Relaxed crystal structures

Cd16CTe16 (C2), no spin, relaxed in r2SCAN+rVV10:
{"group": "C2", "cell": {"a": 18.122, "b": 13.373, "c": 12.482, "beta": 132.68}, "sites": [["Cd", "4c", 0.109, 0, 0.4722], ["Cd", "4c", 0.1186, 0.51, 0.5007], ["Cd", "4c", 0.1209, 0.7678, 0.7664], ["Cd", "4c", 0.1237, 0.2536, 0.7555], ["Cd", "4c", 0.127, 0.0241, 0.0464], ["Cd", "4c", 0.1294, 0.2643, 0.2586], ["Cd", "4c", 0.1304, 0.4981, 0.9996], ["Cd", "4c", 0.1604, 0.7281, 0.2887], ["C", "2a", 0, 0.9542, 0], ["Te", "2a", 0, 0.381, 0], ["Te", "2a", 0, 0.8044, 0], ["Te", "2b", 0, 0.3743, 0.5], ["Te", "2b", 0, 0.874, 0.5], ["Te", "4c", 0.0017, 0.6281, 0.2446], ["Te", "4c", 0.0025, 0.1308, 0.7672], ["Te", "4c", 0.2292, 0.1085, 0.7367], ["Te", "4c", 0.2325, 0.6514, 0.7292], ["Te", "4c", 0.2422, 0.8895, 0.0156], ["Te", "4c", 0.2487, 0.8856, 0.4878]]}
